Relaxed structures from a DFT study of 1,3-dimethylimidazol-2-ylidene adsorbed on Si(100)-(2×1), with one Cl on each dimer atom

They can include metastable forms and reference structures, such as a clean host or a free molecule. Learned potentials proposed many of the starting structures, and made any amorphous part.

A slab (C5Cl8H24N2Si56), relaxed in r2SCAN+rVV10 with the first 32 atoms held:
95
Lattice="10.8715 0 0 0 10.8715 0 0 0 32" pbc="T T F"
H 0.805 0.805 5.004
H 6.24 0.804 5
H 1.913 1.913 5.004
H 7.35 1.914 5
H 3.523 3.523 5.004
H 8.958 3.522 5
H 4.63 4.63 5.004
H 10.068 4.632 5
H 0.804 6.24 5
H 6.241 6.241 5.004
H 7.348 7.348 5.004
H 1.914 7.35 5
H 3.522 8.958 5
H 8.959 8.959 5.004
H 4.632 10.068 5
H 10.066 10.066 5.004
Si 0 0 5.927
Si 5.436 0 5.927
Si 2.718 2.718 5.927
Si 8.154 2.718 5.927
Si 0 5.436 5.927
Si 5.436 5.436 5.927
Si 2.718 8.154 5.927
Si 8.154 8.154 5.927
Si 4.077 1.359 7.286
Si 9.513 1.359 7.286
Si 1.359 4.077 7.286
Si 6.795 4.077 7.286
Si 4.077 6.795 7.286
Si 9.513 6.795 7.286
Si 1.359 9.513 7.286
Si 6.795 9.513 7.286
Si 8.14 0.015 8.639
Si 5.442 2.708 8.647
Si 10.861 2.731 8.644
Si 8.18 5.416 8.637
Si 2.701 5.455 8.642
Si 0.03 8.124 8.642
Si 5.408 8.179 8.639
Si 2.728 10.859 8.651
Si 4.039 4.061 9.948
Si 6.799 6.804 9.906
Si 9.519 9.499 9.919
Si 1.38 1.383 9.958
Si 6.795 1.361 10.051
Si 9.545 4.097 10.061
Si 1.363 6.78 10.079
Si 4.051 9.498 10.077
Si 5.437 5.439 11.21
Si 8.167 8.135 11.242
Si 0.009 10.859 11.237
Si 2.621 2.815 11.342
Si 5.412 0.009 11.428
Si 8.177 2.73 11.416
Si 0.019 5.441 11.499
Si 2.708 8.123 11.506
Si 6.764 4.155 12.649
Si 6.837 9.462 12.649
Si 9.58 1.312 12.674
Si 4.003 1.445 12.662
Si 4.175 6.691 12.748
Si 9.47 6.858 12.762
Si 1.268 9.561 12.764
Si 1.324 4.132 13.018
Si 2.239 0.512 13.893
Si 5.037 3.173 13.877
Si 7.66 5.921 13.916
Si 6.011 7.652 13.889
Si 8.575 10.439 13.862
Si 0.487 2.148 13.965
Si 3.335 4.869 14.029
Si 10.246 8.736 13.953
H 1.856 7.45 14.561
Cl 0.186 5.376 14.8
H 3.478 8.143 14.902
C 2.55 7.782 15.331
Cl 5.807 2.583 15.711
Cl 8.005 0.045 15.786
C 3.035 5.405 15.841
Cl 2.853 0.133 15.863
Cl 10.744 2.233 15.948
Cl 7.913 5.423 15.903
Cl 5.738 8.174 15.893
H 2.097 8.582 15.899
Cl 10.385 8.453 16.014
H 3.038 2.794 16.075
N 2.783 6.675 16.226
N 2.952 4.665 16.97
C 2.973 3.219 17.069
H 2.042 2.885 17.523
H 3.832 2.89 17.649
C 2.545 6.733 17.57
C 2.656 5.467 18.042
H 2.301 7.659 18.06
H 2.54 5.064 19.032

A slab (C5Cl8H24N2Si56), relaxed in r2SCAN+rVV10 with the first 32 atoms held:
95
Lattice="10.8715 0 0 0 10.8715 0 0 0 32" pbc="T T F"
H 0.805 0.805 5.004
H 6.24 0.804 5
H 1.913 1.913 5.004
H 7.35 1.914 5
H 3.523 3.523 5.004
H 8.958 3.522 5
H 4.63 4.63 5.004
H 10.068 4.632 5
H 0.804 6.24 5
H 6.241 6.241 5.004
H 7.348 7.348 5.004
H 1.914 7.35 5
H 3.522 8.958 5
H 8.959 8.959 5.004
H 4.632 10.068 5
H 10.066 10.066 5.004
Si 0 0 5.927
Si 5.436 0 5.927
Si 2.718 2.718 5.927
Si 8.154 2.718 5.927
Si 0 5.436 5.927
Si 5.436 5.436 5.927
Si 2.718 8.154 5.927
Si 8.154 8.154 5.927
Si 4.077 1.359 7.286
Si 9.513 1.359 7.286
Si 1.359 4.077 7.286
Si 6.795 4.077 7.286
Si 4.077 6.795 7.286
Si 9.513 6.795 7.286
Si 1.359 9.513 7.286
Si 6.795 9.513 7.286
Si 8.139 0.017 8.645
Si 5.46 2.69 8.64
Si 10.84 2.756 8.638
Si 2.688 5.459 8.636
Si 0.02 8.128 8.646
Si 5.428 8.167 8.642
Si 2.739 10.85 8.643
Si 8.182 5.416 8.652
Si 1.344 1.372 9.902
Si 4.07 4.078 9.899
Si 6.806 6.793 9.941
Si 9.512 9.502 9.934
Si 6.817 1.37 10.074
Si 9.522 4.088 10.101
Si 1.342 6.777 10.084
Si 4.081 9.496 10.064
Si 10.863 0.023 11.229
Si 2.702 2.73 11.219
Si 5.432 5.412 11.224
Si 8.18 8.135 11.286
Si 5.462 10.852 11.433
Si 8.139 2.759 11.491
Si 10.87 5.443 11.541
Si 2.712 8.13 11.452
Si 4.034 1.422 12.625
Si 9.562 1.312 12.721
Si 6.784 4.257 12.743
Si 4.14 6.701 12.696
Si 6.85 9.426 12.725
Si 1.308 9.588 12.669
Si 1.448 3.986 12.781
Si 9.447 6.872 12.837
Si 5.013 3.162 13.843
Si 2.29 0.476 13.864
Si 0.547 2.117 13.929
Si 5.904 7.625 13.92
Si 10.387 8.769 13.94
Si 8.623 10.399 13.93
Si 3.309 4.877 13.965
Si 7.736 5.973 14.216
H 0.632 6.236 14.629
H 0.2 4.627 15.278
Cl 8.362 4.233 15.373
C 0.492 5.641 15.529
Cl 5.014 8.397 15.648
Cl 5.429 2.344 15.709
Cl 2.832 0.084 15.815
H 5.593 5.162 15.822
C 2.95 5.337 15.789
Cl 8.143 0.056 15.864
Cl 0.254 8.753 15.892
Cl 0.216 2.314 15.978
Cl 8.18 7.225 16.047
H 10.582 6.094 16.13
N 1.727 5.632 16.285
C 5.252 5.342 16.835
N 3.802 5.466 16.837
H 5.689 6.272 17.19
H 5.554 4.502 17.454
C 1.806 5.942 17.613
C 3.114 5.838 17.96
H 0.936 6.219 18.18
H 3.618 6.013 18.894

A slab (C5Cl8H24N2Si56), relaxed in r2SCAN+rVV10 with the first 32 atoms held:
95
Lattice="10.8715 0 0 0 10.8715 0 0 0 32" pbc="T T F"
H 0.805 0.805 5.004
H 6.24 0.804 5
H 1.913 1.913 5.004
H 7.35 1.914 5
H 3.523 3.523 5.004
H 8.958 3.522 5
H 4.63 4.63 5.004
H 10.068 4.632 5
H 0.804 6.24 5
H 6.241 6.241 5.004
H 7.348 7.348 5.004
H 1.914 7.35 5
H 3.522 8.958 5
H 8.959 8.959 5.004
H 4.632 10.068 5
H 10.066 10.066 5.004
Si 0 0 5.927
Si 5.436 0 5.927
Si 2.718 2.718 5.927
Si 8.154 2.718 5.927
Si 0 5.436 5.927
Si 5.436 5.436 5.927
Si 2.718 8.154 5.927
Si 8.154 8.154 5.927
Si 4.077 1.359 7.286
Si 9.513 1.359 7.286
Si 1.359 4.077 7.286
Si 6.795 4.077 7.286
Si 4.077 6.795 7.286
Si 9.513 6.795 7.286
Si 1.359 9.513 7.286
Si 6.795 9.513 7.286
Si 8.132 0.022 8.643
Si 5.458 2.696 8.642
Si 10.85 2.739 8.643
Si 8.176 5.414 8.642
Si 2.696 5.458 8.643
Si 0.021 8.133 8.643
Si 5.414 8.177 8.643
Si 2.74 10.85 8.643
Si 1.359 1.358 9.923
Si 4.077 4.077 9.921
Si 6.796 6.796 9.921
Si 9.514 9.514 9.923
Si 6.793 1.358 10.078
Si 9.511 4.076 10.076
Si 1.36 6.798 10.076
Si 4.077 9.515 10.078
Si 0 0.001 11.248
Si 2.719 2.717 11.242
Si 5.437 5.436 11.24
Si 8.153 8.156 11.245
Si 5.434 0.001 11.48
Si 8.152 2.715 11.474
Si 0 5.437 11.468
Si 2.718 8.159 11.475
Si 9.578 1.294 12.727
Si 4.007 1.426 12.732
Si 1.42 4.009 12.715
Si 6.726 4.141 12.721
Si 4.145 6.732 12.718
Si 9.448 6.86 12.72
Si 6.861 9.446 12.731
Si 1.295 9.582 12.732
Si 2.202 0.517 13.945
Si 0.491 2.23 13.947
Si 4.923 3.231 13.938
Si 3.212 4.94 13.923
Si 7.656 5.931 13.932
Si 5.944 7.642 13.939
Si 10.369 8.654 13.938
Si 8.66 10.368 13.942
Cl 2.692 5.469 15.846
Cl 2.696 0.032 15.889
Cl 5.409 2.75 15.884
Cl 10.856 2.773 15.862
Cl 8.178 5.406 15.851
Cl 0.007 8.139 15.87
Cl 5.453 8.133 15.881
Cl 8.17 10.865 15.88
H 2.613 3.217 17.794
H 9.147 7.244 18.191
H 1.267 2.421 18.637
C 1.998 3.222 18.696
N 1.276 4.471 18.818
C 10.788 4.561 18.753
H 8.54 5.712 18.858
N 10.586 5.899 18.921
C 1.889 5.694 19.019
C 9.272 6.504 18.984
H 2.957 5.811 19.095
C 0.891 6.607 19.084
H 0.92 7.673 19.235
H 2.639 3.068 19.566
H 9.121 6.986 19.951

A slab (C5Cl8H24N2Si56), relaxed in r2SCAN+rVV10 with the first 32 atoms held:
95
Lattice="10.8715 0 0 0 10.8715 0 0 0 32" pbc="T T F"
H 0.805 0.805 5.004
H 6.24 0.804 5
H 1.913 1.913 5.004
H 7.35 1.914 5
H 3.523 3.523 5.004
H 8.958 3.522 5
H 4.63 4.63 5.004
H 10.068 4.632 5
H 0.804 6.24 5
H 6.241 6.241 5.004
H 7.348 7.348 5.004
H 1.914 7.35 5
H 3.522 8.958 5
H 8.959 8.959 5.004
H 4.632 10.068 5
H 10.066 10.066 5.004
Si 0 0 5.927
Si 5.436 0 5.927
Si 2.718 2.718 5.927
Si 8.154 2.718 5.927
Si 0 5.436 5.927
Si 5.436 5.436 5.927
Si 2.718 8.154 5.927
Si 8.154 8.154 5.927
Si 4.077 1.359 7.286
Si 9.513 1.359 7.286
Si 1.359 4.077 7.286
Si 6.795 4.077 7.286
Si 4.077 6.795 7.286
Si 9.513 6.795 7.286
Si 1.359 9.513 7.286
Si 6.795 9.513 7.286
Si 8.127 0.022 8.634
Si 5.447 2.704 8.647
Si 10.855 2.745 8.64
Si 2.698 5.45 8.644
Si 8.182 5.413 8.648
Si 0.033 8.115 8.642
Si 5.415 8.179 8.64
Si 2.734 10.855 8.648
Si 1.356 1.374 9.931
Si 4.061 4.075 9.947
Si 6.787 6.79 9.918
Si 9.516 9.506 9.889
Si 6.793 1.366 10.064
Si 9.542 4.089 10.085
Si 1.369 6.774 10.09
Si 4.064 9.501 10.073
Si 8.166 8.151 11.216
Si 10.855 10.868 11.208
Si 2.698 2.725 11.295
Si 5.415 5.456 11.252
Si 5.411 0.014 11.444
Si 8.174 2.724 11.439
Si 0.049 5.409 11.533
Si 2.727 8.122 11.485
Si 9.592 1.309 12.688
Si 4 1.415 12.738
Si 6.743 4.144 12.666
Si 9.473 6.884 12.725
Si 6.843 9.454 12.651
Si 1.298 9.587 12.667
Si 4.109 6.681 12.795
Si 1.459 3.977 12.875
Si 5.034 3.158 13.936
Si 7.649 5.952 13.864
Si 5.947 7.669 13.877
Si 10.334 8.767 13.878
Si 8.598 10.405 13.858
Si 2.238 0.434 13.965
Si 0.502 2.113 14.023
Si 3.309 4.838 14.137
H 0.502 6.122 14.624
H 0.366 4.59 15.544
Cl 6.028 2.393 15.582
C 0.495 5.668 15.613
Cl 2.868 10.374 15.697
Cl 10.356 2.348 15.823
Cl 8.146 5.444 15.828
Cl 5.575 8.246 15.837
Cl 8.072 10.689 15.832
Cl 2.707 2.772 15.88
C 2.947 5.571 15.868
Cl 10.76 8.664 15.916
H 5.563 5.234 16.005
H 10.551 6.09 16.181
N 1.729 5.946 16.305
N 3.777 5.75 16.916
C 5.14 5.282 17
H 5.151 4.283 17.435
H 5.729 5.978 17.59
C 1.789 6.345 17.616
C 3.082 6.223 18
H 0.916 6.689 18.14
H 3.571 6.437 18.932
